Relaxed crystal structures

UVB4 (Cmmm), relaxed in r2SCAN:
{"group": "Cmmm", "cell": {"a": 7.265, "b": 9.323, "c": 3.556}, "sites": [["U", "4i", 0, 0.1979, 0], ["V", "4g", 0.3298, 0, 0], ["B", "4h", 0.1246, 0, 0.5], ["B", "4j", 0, 0.4076, 0.5], ["B", "8q", 0.2244, 0.3425, 0.5]]}

ZrVB4 (Cmmm), relaxed in r2SCAN:
{"group": "Cmmm", "cell": {"a": 7.216, "b": 9.238, "c": 3.332}, "sites": [["Zr", "4i", 0, 0.2004, 0], ["V", "4g", 0.3299, 0, 0], ["B", "4h", 0.1203, 0, 0.5], ["B", "4j", 0, 0.4056, 0.5], ["B", "8q", 0.2259, 0.3408, 0.5]]}
